Relaxed point defects in HfSiO4 (I41/amd)

Each is one defect in a periodic cell, named by the atoms that it adds and removes. Nearby atoms may have rearranged, and its site needn't be the most stable one. Unless it was free, the lattice is the bulk crystal's, which may come from another functional.

One interstitial Ni atom (Hf16NiO64Si16, charge +2, atomic moments summing to 1.9 μB), loosely relaxed in r2SCAN:
97
Lattice="6.5819 -6.5819 5.9715 6.5819 6.5819 5.9715 -6.5819 -6.5819 5.9715" pbc="T T T"
Ni 1.644 0.144 1.512
O 1.242 -1.508 2.645
O -1.209 -1.692 2.652
Si -0.002 -1.611 3.74
Hf 3.357 1.679 3.763
O 3.32 -0.426 4.134
O 3.309 -2.856 4.166
O 0.055 -2.841 4.793
O -0.023 -0.391 4.81
Hf 0.027 -4.92 5.216
Si 3.296 -1.624 5.243
O 4.484 -4.922 5.635
O -2.063 -4.848 5.565
O 2.07 1.649 5.59
O 4.507 1.669 5.646
O 2.07 -4.932 5.656
O -4.564 -5.06 5.911
O 2.075 -1.624 6.311
O 4.512 -1.622 6.318
Si -3.155 -4.85 6.726
Si 3.282 -4.923 6.739
Hf 0.004 -1.635 6.73
Hf 6.583 -1.62 6.734
Si 3.268 1.656 6.703
Hf 6.435 4.831 6.669
O -0.023 -6.14 7.134
O -0.003 -3.708 7.132
O 6.48 -3.691 7.119
O 6.589 0.435 7.13
O 6.613 2.856 7.134
O 6.343 -6.145 7.173
O -3.053 -6.144 7.781
O 3.314 -6.139 7.818
O -3.189 -3.692 7.833
O 3.293 -3.71 7.822
O 3.271 0.445 7.791
O 3.264 2.869 7.79
Hf 3.276 -8.211 8.234
Si 0.009 -4.924 8.212
Si 6.442 -4.849 8.225
Hf 3.286 -1.638 8.22
Si 6.599 1.637 8.213
Hf -3.143 -8.333 8.284
O -1.163 -8.254 8.646
O 1.239 -8.199 8.631
O -1.219 -1.623 8.634
O 1.214 -1.624 8.641
O 5.352 -1.643 8.648
O 7.79 -1.647 8.629
O 7.849 -5.059 9.048
O -1.192 -4.921 9.318
O 1.22 -4.932 9.295
O 7.804 1.644 9.302
O 5.371 1.656 9.264
O 5.351 -4.847 9.385
Hf 3.325 1.657 9.647
Si 0.051 -8.223 9.728
Hf 3.264 -4.919 9.741
Si -0.006 -1.624 9.711
Si 6.578 -1.644 9.716
Hf 9.863 1.632 9.729
O 3.251 -9.457 10.138
O 3.308 -7.008 10.128
O 9.836 -2.857 10.125
O 3.313 -0.39 10.139
O 9.859 -0.423 10.129
O 3.231 -2.838 10.161
O 0.038 -9.439 10.798
O 0.012 -7.005 10.794
O -0.017 -2.857 10.787
O 6.623 -2.876 10.785
O -0.03 -0.426 10.821
O 6.566 -0.426 10.797
Hf -0.063 -11.483 11.186
Si 3.294 -8.226 11.208
Hf 0.012 -4.953 11.194
Si 3.291 -1.607 11.212
Si 9.823 -1.64 11.196
Hf 6.544 -4.927 11.276
O 2.069 -4.938 11.623
O 4.502 -4.926 11.66
O 2.082 -8.229 12.295
O 4.52 -8.225 12.275
O 4.499 -1.69 12.3
O 11.036 -1.671 12.278
O 8.635 -1.619 12.292
O 2.048 -1.503 12.308
Si 3.275 -4.946 12.712
Hf 6.595 -1.631 12.692
O 6.604 -6.136 13.132
O 6.611 -3.713 13.134
O 3.283 -6.148 13.796
O 3.259 -3.725 13.79
Hf 3.291 -8.201 14.187
Si 6.605 -4.926 14.221
O 5.366 -4.915 15.277
O 7.805 -4.934 15.333

One interstitial Ni atom (Hf16NiO64Si16, charge +4), loosely relaxed in r2SCAN:
97
Lattice="6.5819 -6.5819 5.9715 6.5819 6.5819 5.9715 -6.5819 -6.5819 5.9715" pbc="T T T"
O -1.185 -1.674 2.618
O 1.281 -1.369 2.62
Si -0.006 -1.551 3.73
Hf 3.409 1.688 3.78
O 3.346 -0.426 4.123
O 3.318 -2.864 4.167
O 0.1 -2.812 4.736
O -0.019 -0.348 4.808
Hf 0.034 -4.914 5.187
Si 3.305 -1.62 5.24
O -2.109 -4.855 5.527
O 2.058 1.65 5.53
O 4.479 -4.962 5.645
O 2.067 -4.926 5.65
O 4.513 1.685 5.624
O -4.634 -5.167 6.107
O 2.079 -1.619 6.301
O 4.516 -1.625 6.313
Hf 6.381 4.786 6.612
Si 3.269 -4.919 6.744
Si -3.125 -4.844 6.732
Hf 0.009 -1.63 6.726
Hf 6.581 -1.614 6.73
Si 3.253 1.664 6.655
O -0.038 -6.132 7.104
O -0.01 -3.707 7.097
O 6.422 -3.714 7.082
O 6.593 0.434 7.113
O 6.655 2.859 7.121
O 6.419 -6.2 7.171
Ni -4.936 -6.427 7.463
O 3.264 0.456 7.745
O 3.254 2.88 7.741
O -3.127 -6.201 7.755
O 3.329 -6.132 7.823
O -3.129 -3.715 7.844
O 3.302 -3.707 7.831
Hf 3.268 -8.196 8.222
Si 0.023 -4.918 8.183
Si 6.416 -4.843 8.194
Hf 3.282 -1.632 8.201
Si 6.623 1.633 8.193
Hf -3.09 -8.379 8.314
O -1.143 -8.249 8.642
O 1.248 -8.184 8.616
O 5.341 -1.651 8.646
O 7.781 -1.68 8.612
O -1.225 -1.626 8.613
O 1.213 -1.619 8.626
O 7.926 -5.168 8.817
O 5.392 1.676 9.238
O -1.188 -4.962 9.282
O 1.225 -4.926 9.276
O 7.812 1.629 9.295
O 5.402 -4.855 9.4
Hf 3.371 1.673 9.541
Si 0.075 -8.223 9.724
Hf 3.258 -4.915 9.741
Si 6.572 -1.651 9.706
Si -0.013 -1.62 9.687
Hf 9.85 1.61 9.724
O 3.247 -9.467 10.116
O 3.317 -7.008 10.117
O 9.819 -2.864 10.111
O 9.849 -0.43 10.107
O 3.31 -0.348 10.119
O 3.19 -2.812 10.19
O 0.054 -9.446 10.787
O 0.024 -7.012 10.791
O -0.026 -2.864 10.76
O 6.626 -2.884 10.783
O -0.055 -0.427 10.804
O 6.557 -0.427 10.781
Hf -0.119 -11.476 11.145
Si 3.302 -8.233 11.192
Hf 0.024 -4.972 11.174
Si 3.297 -1.552 11.197
Si 9.798 -1.641 11.174
Hf 6.5 -4.908 11.359
O 2.061 -4.953 11.604
O 4.481 -4.905 11.661
O 2.092 -8.262 12.287
O 4.533 -8.234 12.252
O 4.475 -1.674 12.309
O 11.016 -1.668 12.257
O 8.626 -1.603 12.282
O 2.009 -1.368 12.306
Si 3.251 -4.949 12.706
Hf 6.605 -1.616 12.677
O 6.609 -6.126 13.153
O 6.62 -3.701 13.157
O 3.28 -6.149 13.785
O 3.217 -3.723 13.778
Hf 3.293 -8.195 14.168
Si 6.62 -4.918 14.243
O 5.36 -4.897 15.274
O 7.815 -4.933 15.368

One interstitial Ni atom (Hf16NiO64Si16, charge -2), loosely relaxed in r2SCAN:
97
Lattice="6.5819 -6.5819 5.9715 6.5819 6.5819 5.9715 -6.5819 -6.5819 5.9715" pbc="T T T"
Ni 1.433 -0.175 2.322
O 1.378 -2.099 2.738
O -1.21 -1.703 2.656
Si 0.09 -1.499 3.659
Hf 3.235 1.683 3.783
O 3.406 -2.852 4.136
O 3.32 -0.407 4.171
O -0.014 -2.771 4.807
O -0.016 -0.398 4.902
Hf -0.035 -4.843 5.206
Si 3.335 -1.645 5.219
O 4.379 -4.777 5.524
O -4.543 -4.98 5.622
O -2.113 -4.929 5.65
O 2.009 -4.924 5.641
O 4.503 1.65 5.644
O 2.082 1.625 5.705
O 2.111 -1.664 6.289
O 4.534 -1.645 6.319
Si -3.35 -4.957 6.721
Si 3.259 -4.922 6.688
Hf 6.602 -1.712 6.75
Hf 0.01 -1.617 6.678
Si 3.312 1.637 6.747
Hf 6.576 5.058 6.739
O 5.941 -6.041 6.857
O -0.029 -6.131 7.132
O 6.644 -3.764 7.141
O -0.023 -3.7 7.126
O 6.536 2.857 7.081
O 6.58 0.418 7.15
O -3.265 -6.207 7.784
O 3.262 -6.152 7.758
O -3.321 -3.746 7.805
O 3.292 -3.725 7.787
O 3.327 0.418 7.818
O 3.296 2.857 7.815
Hf -3.208 -8.346 8.194
Hf 3.339 -8.231 8.203
Si 6.659 -5.136 8.181
Si -0.015 -4.917 8.213
Hf 3.307 -1.659 8.206
Si 6.565 1.673 8.189
O -1.158 -8.214 8.624
O 1.259 -8.214 8.632
O 1.242 -1.658 8.597
O -1.207 -1.635 8.617
O 5.38 -1.644 8.627
O 7.814 -1.631 8.658
O 5.385 -4.955 9.291
O -1.231 -4.918 9.291
O 1.223 -4.933 9.267
O 5.354 1.68 9.289
O 7.787 1.678 9.269
O 7.771 -4.532 9.502
Si 0.046 -8.21 9.714
Hf 3.348 -4.948 9.672
Si 0.027 -1.657 9.679
Si 6.581 -1.605 9.722
Hf 3.269 1.636 9.723
Hf 9.848 1.661 9.688
O 3.281 -9.457 10.129
O 3.316 -7.025 10.112
O 3.326 -2.879 10.093
O 9.921 -2.836 10.117
O 3.305 -0.448 10.124
O 9.883 -0.408 10.13
O 0.012 -2.878 10.735
O 0.061 -0.432 10.736
O 0.011 -9.429 10.787
O 0.026 -6.999 10.789
O 6.582 -0.357 10.765
O 6.5 -2.762 10.856
Hf -0.096 -11.516 11.21
Si 3.3 -8.239 11.197
Hf 0.003 -4.916 11.197
Hf 6.59 -4.869 11.179
Si 3.303 -1.677 11.188
Si 9.877 -1.63 11.199
O 2.079 -4.959 11.6
O 4.507 -4.961 11.593
O 2.087 -1.739 12.245
O 2.081 -8.237 12.276
O 4.497 -8.243 12.292
O 4.516 -1.662 12.273
O 11.071 -1.68 12.28
O 8.646 -1.644 12.257
Si 3.298 -4.993 12.666
Hf 6.59 -1.607 12.691
O 6.584 -6.147 13.132
O 6.577 -3.696 13.116
O 3.278 -6.198 13.753
O 3.366 -3.796 13.754
Hf 3.302 -8.249 14.186
Si 6.587 -4.924 14.183
O 7.812 -4.915 15.239
O 5.363 -4.943 15.253

One interstitial Ni atom (Hf16NiO64Si16, charge -4), loosely relaxed in r2SCAN:
97
Lattice="6.5819 -6.5819 5.9715 6.5819 6.5819 5.9715 -6.5819 -6.5819 5.9715" pbc="T T T"
Ni 1.762 0.187 1.963
O 1.247 -1.672 2.633
O -1.199 -1.627 2.646
Hf 3.185 1.643 3.625
Si 0.022 -1.574 3.72
O 3.303 -2.861 4.146
O 3.405 -0.428 4.176
O -0.001 -2.826 4.792
O 0.014 -0.407 4.848
Hf -0.073 -4.93 5.24
Si 3.311 -1.653 5.22
O -4.506 -4.851 5.55
O -2.146 -5.046 5.581
O 2.041 -4.897 5.615
O 4.457 -4.893 5.604
O 2.052 1.559 5.687
O 4.529 1.575 5.775
O 2.074 -1.662 6.286
O 4.502 -1.69 6.334
Si 3.255 -4.948 6.688
Hf -0.019 -1.687 6.704
Hf 6.582 -1.698 6.74
Hf 6.607 4.951 6.661
Si -3.334 -5.227 6.85
Si 3.269 1.594 6.751
O 6.357 -6.177 6.949
O 0.152 -6.172 7.064
O -0.207 -3.777 7.108
O 6.588 -3.743 7.147
O 6.554 2.85 7.136
O 6.598 0.39 7.168
O -3.306 -3.709 7.732
O 3.27 -6.181 7.752
O 3.241 -3.752 7.79
O 3.245 0.384 7.843
O 3.253 2.84 7.805
O -2.062 -5.841 7.967
Hf 3.324 -8.262 8.195
Hf -3.175 -8.145 8.162
Si -0.39 -5.047 8.212
Hf 3.284 -1.674 8.213
Si 6.561 1.635 8.206
Si 6.805 -4.958 8.328
O -1.114 -8.275 8.605
O -1.232 -1.653 8.615
O 1.2 -1.748 8.58
O 5.354 -1.654 8.625
O 7.782 -1.634 8.642
O 1.284 -8.247 8.658
O 1.047 -5.038 9.236
O 5.381 -4.984 9.288
O 5.338 1.644 9.278
O 7.778 1.678 9.281
O -1.232 -4.529 9.562
O 7.673 -4.187 9.594
Si 0.056 -8.234 9.719
Hf 3.251 -4.97 9.653
Si -0.003 -1.673 9.672
Si 6.558 -1.648 9.718
Hf 9.847 1.669 9.682
Hf 3.251 1.627 9.779
O 3.34 -9.435 10.097
O 3.298 -7.023 10.103
O 3.349 -2.904 10.067
O 9.876 -2.826 10.098
O 3.216 -0.497 10.114
O 9.867 -0.398 10.142
O 0.049 -0.414 10.679
O 6.611 -0.383 10.735
O 0.007 -9.443 10.797
O -0.03 -7.022 10.789
O 0.024 -2.808 10.821
O 6.341 -2.731 10.913
Hf 0.012 -11.527 11.227
Si 3.293 -8.238 11.186
Hf -0.041 -4.902 11.183
Hf 6.558 -4.849 11.195
Si 3.263 -1.714 11.191
Si 9.867 -1.64 11.182
O 2.064 -4.959 11.567
O 4.479 -4.946 11.607
O 2.062 -8.227 12.245
O 2.04 -1.989 12.178
O 4.501 -8.209 12.262
O 8.647 -1.682 12.257
O 11.076 -1.683 12.266
O 4.48 -1.603 12.276
Si 3.26 -4.951 12.68
Hf 6.581 -1.602 12.689
O 6.548 -6.195 13.143
O 6.579 -3.735 13.106
O 3.25 -6.18 13.751
O 3.292 -3.743 13.769
Hf 3.272 -8.316 14.165
Si 6.558 -4.956 14.182
O 7.781 -4.926 15.235
O 5.343 -4.927 15.256

One interstitial Ni atom (Hf16NiO64Si16, charge -3, atomic moments summing to 0.6 μB), loosely relaxed in r2SCAN:
97
Lattice="6.5819 -6.5819 5.9715 6.5819 6.5819 5.9715 -6.5819 -6.5819 5.9715" pbc="T T T"
Ni 1.752 0.174 1.855
O 1.227 -1.656 2.645
O -1.206 -1.644 2.645
Hf 3.249 1.635 3.634
Si 0.002 -1.619 3.731
O 3.305 -2.858 4.146
O 3.388 -0.429 4.173
O -0.01 -2.847 4.807
O 0.019 -0.413 4.813
Hf -0.064 -4.943 5.247
Si 3.302 -1.654 5.227
O -4.503 -4.824 5.544
O -2.145 -5.029 5.585
O 2.051 -4.897 5.613
O 4.474 -4.912 5.616
O 2.048 1.571 5.694
O 4.521 1.579 5.754
O 2.065 -1.661 6.289
O 4.497 -1.681 6.332
Si 3.26 -4.947 6.692
Hf -0.022 -1.692 6.72
Hf 6.578 -1.675 6.731
Si 3.268 1.6 6.75
Hf 6.583 4.919 6.678
Si -3.326 -5.163 6.845
O 6.409 -6.157 7.02
O 0.154 -6.181 7.068
O -0.193 -3.779 7.115
O 6.578 -3.727 7.131
O 6.555 2.848 7.141
O 6.596 0.394 7.165
O -3.302 -3.695 7.745
O 3.268 -6.179 7.757
O 3.244 -3.748 7.793
O 3.251 0.389 7.84
O 3.264 2.843 7.807
O -2.072 -5.838 7.96
Hf 3.31 -8.257 8.199
Hf -3.173 -8.141 8.19
Si -0.368 -5.049 8.209
Hf 3.278 -1.666 8.217
Si 6.564 1.63 8.214
Si 6.729 -4.935 8.273
O -1.125 -8.275 8.605
O 1.195 -1.722 8.594
O 5.347 -1.65 8.626
O 7.777 -1.659 8.636
O -1.234 -1.648 8.631
O 1.273 -8.249 8.652
O 1.061 -5.043 9.24
O 5.375 -4.994 9.271
O 5.343 1.638 9.283
O 7.782 1.673 9.283
O 7.699 -4.389 9.538
O -1.214 -4.531 9.556
Si 0.05 -8.232 9.714
Hf 3.224 -4.969 9.654
Si -0.004 -1.661 9.691
Si 6.556 -1.644 9.71
Hf 9.849 1.665 9.687
Hf 3.257 1.635 9.769
O 3.338 -9.428 10.097
O 3.29 -7.016 10.105
O 3.326 -2.901 10.083
O 9.857 -2.84 10.103
O 3.224 -0.487 10.118
O 9.857 -0.409 10.132
O 0.026 -0.413 10.723
O 6.6 -0.396 10.742
O 0.003 -9.44 10.791
O -0.035 -7.019 10.786
O 0.047 -2.809 10.831
O 6.418 -2.77 10.872
Hf 0.016 -11.512 11.201
Si 3.291 -8.231 11.188
Hf -0.031 -4.906 11.188
Hf 6.557 -4.882 11.199
Si 3.27 -1.703 11.193
Si 9.861 -1.646 11.182
O 2.061 -4.942 11.578
O 4.478 -4.944 11.6
O 2.061 -8.22 12.249
O 2.05 -1.889 12.22
O 4.502 -8.203 12.266
O 8.65 -1.681 12.264
O 11.076 -1.672 12.261
O 4.492 -1.613 12.271
Si 3.266 -4.937 12.682
Hf 6.588 -1.62 12.682
O 6.541 -6.195 13.127
O 6.571 -3.738 13.102
O 3.253 -6.165 13.755
O 3.296 -3.726 13.769
Hf 3.271 -8.292 14.173
Si 6.555 -4.959 14.176
O 7.777 -4.938 15.234
O 5.345 -4.932 15.257

One interstitial Ni atom (Hf16NiO64Si16, charge -1, atomic moments summing to 0.8 μB), loosely relaxed in r2SCAN:
97
Lattice="6.5819 -6.5819 5.9715 6.5819 6.5819 5.9715 -6.5819 -6.5819 5.9715" pbc="T T T"
O -1.207 -1.674 2.646
Ni 1.442 -0.038 2.571
O 1.312 -1.983 2.703
Si 0.034 -1.547 3.708
Hf 3.309 1.689 3.776
O 3.351 -2.851 4.124
O 3.352 -0.417 4.16
O -0.02 -2.806 4.812
O -0.062 -0.421 4.913
Hf -0.026 -4.881 5.205
Si 3.326 -1.65 5.218
O 4.399 -4.795 5.538
O -4.541 -4.974 5.645
O -2.103 -4.932 5.64
O 2.018 -4.933 5.639
O 4.51 1.657 5.647
O 2.086 1.636 5.671
O 4.527 -1.658 6.315
O 2.095 -1.649 6.28
Si -3.324 -4.938 6.717
Si 3.26 -4.919 6.691
Hf 6.597 -1.692 6.738
Hf 0 -1.634 6.704
Si 3.303 1.643 6.738
Hf 6.591 5.018 6.737
O 6.003 -6.072 6.872
O -0.024 -6.144 7.133
O 6.617 -3.765 7.138
O -0.014 -3.714 7.122
O 6.581 0.419 7.14
O 6.552 2.859 7.096
O -3.254 -6.176 7.795
O 3.278 -6.148 7.762
O -3.301 -3.732 7.804
O 3.282 -3.72 7.788
O 3.311 0.422 7.806
O 3.29 2.861 7.808
Hf -3.211 -8.316 8.181
Hf 3.326 -8.225 8.204
Si 6.549 -5.103 8.151
Si 0 -4.926 8.208
Hf 3.304 -1.655 8.201
Si 6.567 1.662 8.193
O -1.168 -8.234 8.613
O 1.25 -8.214 8.626
O 1.237 -1.664 8.597
O 5.376 -1.652 8.627
O -1.207 -1.645 8.625
O 7.812 -1.639 8.636
O -1.207 -4.91 9.297
O 1.227 -4.936 9.272
O 5.362 -4.929 9.298
O 5.353 1.664 9.285
O 7.785 1.669 9.274
O 7.8 -4.74 9.395
Si 0.036 -8.213 9.707
Hf 3.317 -4.943 9.683
Si 0.029 -1.655 9.686
Si 6.589 -1.626 9.709
Hf 3.275 1.642 9.713
Hf 9.847 1.659 9.69
O 3.29 -9.452 10.125
O 3.315 -7.018 10.113
O 3.306 -2.871 10.101
O 9.896 -2.837 10.115
O 3.302 -0.438 10.116
O 9.886 -0.411 10.124
O 0.065 -0.427 10.737
O 0.009 -9.428 10.785
O 0.012 -6.998 10.781
O 0.026 -2.864 10.763
O 6.574 -2.818 10.811
O 6.583 -0.394 10.771
Hf -0.079 -11.51 11.184
Si 3.297 -8.234 11.196
Hf 0.013 -4.92 11.205
Hf 6.581 -4.9 11.193
Si 3.305 -1.661 11.185
Si 9.885 -1.629 11.198
O 2.083 -4.953 11.6
O 4.512 -4.948 11.604
O 2.075 -8.234 12.269
O 4.494 -8.244 12.296
O 2.1 -1.684 12.266
O 4.529 -1.667 12.26
O 11.088 -1.684 12.273
O 8.662 -1.637 12.267
Si 3.297 -4.976 12.673
Hf 6.604 -1.622 12.68
O 6.593 -6.145 13.125
O 6.585 -3.706 13.101
O 3.282 -6.182 13.758
O 3.335 -3.769 13.754
Hf 3.3 -8.237 14.179
Si 6.589 -4.923 14.18
O 5.361 -4.933 15.246
O 7.806 -4.91 15.248

One interstitial Ni atom (Hf16NiO64Si16, charge +1, atomic moments summing to 1 μB), loosely relaxed in r2SCAN:
97
Lattice="6.5819 -6.5819 5.9715 6.5819 6.5819 5.9715 -6.5819 -6.5819 5.9715" pbc="T T T"
O -1.218 -1.69 2.65
O 1.225 -1.515 2.619
Si -0.001 -1.611 3.723
Hf 3.312 1.678 3.769
O 3.288 -2.847 4.142
O 3.298 -0.417 4.128
O 0.056 -2.839 4.784
O -0.019 -0.4 4.803
Hf 0.026 -4.913 5.208
Si 3.291 -1.624 5.224
O -2.049 -4.85 5.593
O 2.073 -4.933 5.636
O 4.486 -4.905 5.614
O 2.085 1.651 5.642
O 4.512 1.655 5.643
O -4.513 -5 5.752
O 2.077 -1.62 6.303
O 4.512 -1.631 6.296
Si 3.286 -4.927 6.717
Si -3.186 -4.844 6.719
Hf 0.003 -1.626 6.713
Hf 6.586 -1.63 6.725
Si 3.294 1.651 6.726
Hf 6.49 4.857 6.675
O -0.014 -6.132 7.126
O 0.001 -3.701 7.126
O 6.567 -3.702 7.119
O 6.591 0.428 7.125
O 6.588 2.848 7.124
Ni -4.975 -6.431 7.244
O 6.321 -6.131 7.155
O -3.122 -6.127 7.772
O 3.301 -6.145 7.793
O -3.248 -3.683 7.823
O 3.286 -3.712 7.789
O 3.297 0.436 7.807
O 3.287 2.867 7.804
Hf -3.209 -8.298 8.235
Hf 3.283 -8.218 8.222
Si 0.002 -4.918 8.208
Si 6.54 -4.872 8.238
Hf 3.293 -1.648 8.207
Si 6.588 1.635 8.206
O -1.191 -8.231 8.632
O 1.228 -8.206 8.623
O -1.219 -1.615 8.621
O 1.22 -1.634 8.63
O 5.363 -1.633 8.624
O 7.798 -1.637 8.632
O -1.21 -4.921 9.298
O 1.219 -4.928 9.286
O 5.347 -4.873 9.326
O 7.779 -4.883 9.317
O 5.37 1.648 9.274
O 7.806 1.654 9.282
Si 0.026 -8.216 9.708
Hf 3.289 -4.934 9.708
Si -0.004 -1.629 9.697
Si 6.577 -1.627 9.707
Hf 3.31 1.644 9.68
Hf 9.867 1.645 9.705
O 3.254 -9.456 10.133
O 3.303 -7.012 10.114
O 3.304 -2.862 10.099
O 9.858 -2.847 10.124
O 3.293 -0.419 10.146
O 9.867 -0.416 10.121
O 0.015 -9.434 10.781
O 0.008 -7.003 10.784
O -0.036 -2.861 10.767
O 6.579 -2.835 10.799
O -0.01 -0.425 10.799
O 6.574 -0.404 10.78
Hf -0.057 -11.483 11.179
Si 3.291 -8.225 11.198
Hf 0.013 -4.944 11.184
Hf 6.576 -4.909 11.215
Si 3.304 -1.667 11.189
Si 9.84 -1.632 11.195
O 2.075 -4.929 11.61
O 4.509 -4.929 11.624
O 2.078 -8.218 12.282
O 4.516 -8.229 12.267
O 2.071 -1.738 12.26
O 4.505 -1.661 12.288
O 11.049 -1.66 12.276
O 8.638 -1.623 12.281
Si 3.291 -4.941 12.689
Hf 6.587 -1.625 12.684
O 6.601 -6.139 13.111
O 6.6 -3.703 13.117
O 3.289 -6.148 13.773
O 3.298 -3.733 13.783
Hf 3.29 -8.198 14.183
Si 6.6 -4.924 14.189
O 5.372 -4.922 15.263
O 7.8 -4.931 15.295

One interstitial Ni atom (Hf16NiO64Si16, charge +3, atomic moments summing to 1 μB), loosely relaxed in r2SCAN:
97
Lattice="6.5819 -6.5819 5.9715 6.5819 6.5819 5.9715 -6.5819 -6.5819 5.9715" pbc="T T T"
Ni 1.645 0.205 1.506
O -1.199 -1.69 2.645
O 1.253 -1.446 2.638
Si 0.001 -1.588 3.741
Hf 3.373 1.69 3.787
O 3.327 -0.424 4.128
O 3.312 -2.863 4.17
O 0.072 -2.831 4.778
O -0.021 -0.373 4.816
Hf 0.035 -4.917 5.209
Si 3.298 -1.621 5.242
O -2.079 -4.856 5.556
O 2.063 1.649 5.574
O 4.51 1.675 5.642
O 4.492 -4.955 5.655
O 2.075 -4.932 5.657
O -4.606 -5.079 6.004
O 2.076 -1.621 6.312
O 4.511 -1.621 6.318
Si 3.279 -4.925 6.748
Si -3.148 -4.824 6.721
Hf 0.005 -1.638 6.734
Hf 6.58 -1.617 6.735
Si 3.262 1.659 6.689
Hf 6.433 4.801 6.66
O -0.03 -6.137 7.123
O -0.005 -3.71 7.124
O 6.438 -3.702 7.104
O 6.592 0.431 7.126
O 6.636 2.85 7.135
O 6.429 -6.174 7.2
O -3.139 -6.174 7.753
O 3.321 -6.138 7.829
O -3.147 -3.702 7.849
O 3.295 -3.712 7.829
O 3.269 0.449 7.776
O 3.263 2.872 7.776
Hf 3.274 -8.206 8.236
Si 0.012 -4.925 8.205
Si 6.438 -4.823 8.232
Hf 3.285 -1.639 8.219
Si 6.612 1.628 8.211
Hf -3.142 -8.364 8.292
O -1.167 -8.243 8.645
O 1.237 -8.196 8.628
O 7.788 -1.666 8.626
O -1.22 -1.622 8.635
O 1.214 -1.621 8.641
O 5.35 -1.648 8.651
O 7.896 -5.078 8.95
O -1.202 -4.955 9.297
O 1.216 -4.932 9.295
O 7.809 1.632 9.305
O 5.383 1.659 9.258
O 5.37 -4.856 9.397
Hf 3.351 1.658 9.6
Si 0.051 -8.221 9.725
Hf 3.257 -4.917 9.745
Si 6.577 -1.651 9.717
Si -0.007 -1.621 9.71
Hf 9.858 1.619 9.734
O 3.247 -9.469 10.139
O 3.309 -7.012 10.129
O 9.835 -2.858 10.131
O 3.311 -0.373 10.137
O 9.858 -0.427 10.128
O 3.218 -2.831 10.174
O 0.037 -9.441 10.792
O 0.014 -7.009 10.796
O -0.021 -2.863 10.782
O 6.626 -2.887 10.786
O -0.035 -0.425 10.825
O 6.564 -0.431 10.796
Hf -0.083 -11.474 11.165
Si 3.296 -8.232 11.207
Hf 0.016 -4.964 11.189
Si 3.289 -1.589 11.211
Si 9.821 -1.638 11.199
Hf 6.52 -4.924 11.326
O 2.064 -4.949 11.619
O 4.49 -4.921 11.667
O 2.085 -8.248 12.298
O 4.523 -8.23 12.274
O 4.489 -1.689 12.307
O 11.039 -1.662 12.279
O 8.636 -1.614 12.296
O 2.038 -1.447 12.315
Si 3.261 -4.953 12.714
Hf 6.598 -1.625 12.69
O 6.604 -6.133 13.148
O 6.611 -3.71 13.148
O 3.28 -6.151 13.798
O 3.236 -3.731 13.79
Hf 3.293 -8.197 14.188
Si 6.61 -4.923 14.235
O 5.363 -4.908 15.282
O 7.81 -4.933 15.35
